Relaxed surfaces of TlBi5B10O24 (P-1)

Miller indices refer to the conventional cell with roughly a = 6.5 Å, b = 7.7 Å, c = 18.4 Å, alpha = 90.0°, beta = 90.0°, gamma = 90.0°. A slab's termination, or an adsorbate's site, needn't be the most stable one. Unless it was free, the lattice is the bulk crystal's, which may come from another functional.

A (001) slab (20 B, 10 Bi, 48 O and 2 Tl atoms), relaxed in r2SCAN+rVV10 with the first 48 atoms held:
80
Lattice="6.5146 0 0 0.192 7.731 0 0 0 33.4584" pbc="T T F"
B 2.318 1.641 11.781
O 1.281 4.277 11.816
B 2.05 5.541 11.776
O 5.549 0.596 12.134
O 1.184 6.664 12.145
B 4.682 1.719 12.503
O 5.451 2.983 12.463
B 4.414 5.619 12.498
O 3.109 5.41 12.795
O 1.871 1.521 13.066
O 5.273 5.714 13.563
O 4.176 1.454 13.81
Tl 0.186 3.816 13.844
Bi 6.676 7.339 13.894
B 2.821 1.478 14.172
O 1.128 5.338 14.855
O 2.481 0.264 14.974
O 2.468 2.676 15.007
Bi 3.122 5.288 15.488
O 5.778 3.732 16.246
B 2.429 0.26 16.336
O 5.865 1.364 16.297
B 2.475 2.642 16.374
O 5.705 6.771 16.41
B 5.824 2.576 16.939
B 5.732 0.207 17.038
O 2.551 1.439 17.049
O 2.437 3.816 17.03
O 2.468 6.807 16.962
Bi 6.423 5.238 17.815
O 5.85 2.635 18.311
O 5.85 0.222 18.398
O 4.471 5.274 18.522
B 6.162 1.447 19.2
Bi 3.49 3.496 19.47
Bi 3.538 7.103 19.468
O 0.965 1.485 19.657
O 2.217 5.334 19.889
O 5.133 1.469 20.26
O 6.491 5.275 20.495
B 1.26 5.308 20.893
B 1.402 1.496 21.025
O 2.223 2.698 21.249
O 4.535 4.091 21.225
O 4.578 6.525 21.216
O 2.18 0.263 21.258
B 5.355 5.292 21.449
B 5.497 1.48 21.581
O 4.277 3.45 7.19
O 4.38 5.831 7.19
O 4.228 0.474 7.275
B 4.343 4.622 7.829
B 4.358 7.012 7.888
Bi 3.698 2.002 8.607
O 4.356 4.593 9.245
O 4.281 6.997 9.285
O 5.701 1.935 9.362
B 3.945 5.783 10.062
O 2.569 5.781 10.447
Bi 0.232 7.689 10.381
Tl 6.411 3.506 10.493
O 1.439 1.557 10.725
O 4.88 5.738 11.215
O 3.63 1.853 11.488
O 0.27 1.515 21.974
O 1.65 5.341 22.208
O 4.522 1.442 22.573
O 5.801 5.311 22.83
Bi 3.228 3.27 23.01
Bi 3.374 7.395 23.003
B 0.622 5.344 23.308
O 2.324 1.478 23.956
O 0.96 4.145 24.128
O 0.938 6.552 24.112
Bi 0.383 1.513 24.787
B 1.007 4.161 25.537
B 1.041 6.548 25.513
O 0.927 0 26.137
O 0.994 2.981 26.167
O 1.073 5.358 26.194

A (001) slab (40 B, 20 Bi, 96 O and 4 Tl atoms), relaxed in r2SCAN+rVV10 with the first 90 atoms held:
160
Lattice="6.5146 0 0 0.192 7.731 0 0 0 51.654" pbc="T T F"
O 5.778 3.732 16.246
B 2.429 0.26 16.336
O 5.865 1.364 16.297
B 2.475 2.642 16.374
O 5.705 6.771 16.41
B 5.824 2.576 16.939
B 5.732 0.207 17.038
O 2.551 1.439 17.049
O 2.437 3.816 17.03
O 2.468 6.807 16.962
Bi 6.423 5.238 17.815
O 5.85 2.635 18.311
O 5.85 0.222 18.398
O 4.471 5.274 18.522
B 6.162 1.447 19.2
Bi 3.49 3.496 19.47
Bi 3.538 7.103 19.468
O 0.965 1.485 19.657
O 2.217 5.334 19.889
O 5.133 1.469 20.26
O 6.491 5.275 20.495
B 1.26 5.308 20.893
B 1.402 1.496 21.025
O 2.223 2.698 21.249
O 4.535 4.091 21.225
O 4.578 6.525 21.216
O 2.18 0.263 21.258
B 5.355 5.292 21.449
B 5.497 1.48 21.581
O 0.267 1.514 21.979
O 1.624 5.32 22.215
O 4.541 1.454 22.585
O 5.792 5.303 22.818
Bi 3.267 3.293 23.005
Bi 3.412 7.417 23.006
B 0.596 5.342 23.275
O 2.287 1.515 23.952
O 0.908 6.567 24.077
O 0.907 4.154 24.164
Bi 0.335 1.551 24.659
O 4.32 2.973 25.444
O 4.207 5.35 25.426
B 1.025 6.581 25.436
B 0.934 4.213 25.535
O 4.481 7.713 25.512
O 1.053 0.017 26.064
B 4.283 4.147 26.101
B 4.328 6.528 26.138
O 0.979 3.057 26.228
O 0.893 5.424 26.177
Bi 3.635 1.501 26.986
O 4.289 4.112 27.467
O 4.277 6.525 27.501
O 5.629 1.451 27.62
B 3.936 5.31 28.302
Tl 6.572 2.973 28.63
Bi 0.274 7.181 28.581
O 2.581 5.335 28.665
O 1.484 1.075 28.911
O 4.887 5.268 29.409
O 3.649 1.379 29.679
B 2.343 1.17 29.977
O 1.307 3.806 30.012
B 2.076 5.07 29.972
O 5.574 0.125 30.33
O 1.209 6.193 30.34
B 4.707 1.248 30.698
O 5.476 2.512 30.658
B 4.44 5.148 30.693
O 3.134 4.939 30.991
O 1.896 1.05 31.262
O 5.299 5.243 31.759
O 4.202 0.982 32.005
Tl 0.211 3.344 32.04
Bi 0.187 6.868 32.089
B 2.847 1.007 32.368
O 1.154 4.867 33.051
O 2.494 2.205 33.203
O 2.698 7.524 33.17
Bi 3.148 4.816 33.684
O 5.804 3.26 34.442
O 5.89 0.893 34.493
B 2.647 7.52 34.532
B 2.5 2.171 34.569
O 5.73 6.3 34.606
B 5.849 2.105 35.135
O 2.576 0.968 35.245
O 2.463 3.345 35.226
O 2.494 6.335 35.158
B 5.95 7.467 35.234
O 4.263 3.438 7.138
O 4.388 5.824 7.16
O 4.234 0.462 7.268
B 4.355 4.606 7.781
B 4.361 6.996 7.873
Bi 3.677 2.007 8.57
O 4.388 4.566 9.197
O 4.283 6.966 9.271
O 5.657 1.955 9.365
B 3.957 5.734 10.027
Bi 0.199 7.724 10.321
O 2.582 5.693 10.392
Tl 6.321 3.529 10.548
O 1.397 1.603 10.696
O 4.895 5.673 11.186
O 3.59 1.875 11.476
B 2.273 1.679 11.745
B 2.055 5.525 11.715
O 1.265 4.269 11.835
O 1.197 6.682 12.045
O 5.506 0.571 12.076
B 4.629 1.691 12.489
O 5.392 2.969 12.529
B 4.429 5.591 12.478
O 3.11 5.43 12.763
O 1.826 1.536 13.051
O 5.29 5.675 13.549
O 4.141 1.373 13.793
Bi 0.189 7.308 13.847
Tl 0.25 3.753 13.882
B 2.788 1.456 14.153
O 1.146 5.363 14.865
O 2.432 0.256 14.968
O 2.465 2.676 14.997
Bi 3.157 5.299 15.484
Bi 6.471 4.764 36.02
O 5.87 2.169 36.513
O 6.075 7.479 36.6
O 4.498 4.801 36.722
B 6.181 0.981 37.409
Bi 3.52 3.027 37.687
Bi 3.581 6.645 37.662
O 0.988 1.033 37.872
O 2.227 4.875 38.069
O 5.138 0.997 38.462
O 6.506 4.783 38.72
B 1.287 4.852 39.096
B 1.391 1.024 39.256
O 4.594 6.057 39.44
O 2.21 2.248 39.492
O 4.532 3.62 39.481
O 2.377 7.514 39.466
B 5.375 4.819 39.697
B 5.491 0.991 39.802
O 0.264 1.02 40.193
O 1.679 4.897 40.413
O 4.515 0.957 40.783
O 5.831 4.852 41.062
Bi 3.231 2.787 41.245
Bi 3.366 6.904 41.212
B 0.657 4.886 41.521
O 2.321 0.991 42.176
O 1.001 3.684 42.335
O 0.971 6.089 42.331
Bi 0.383 1.039 43.004
B 1.023 3.692 43.745
B 1.047 6.08 43.735
O 0.998 2.512 44.374
O 1.074 4.887 44.409
O 1.1 7.261 44.365
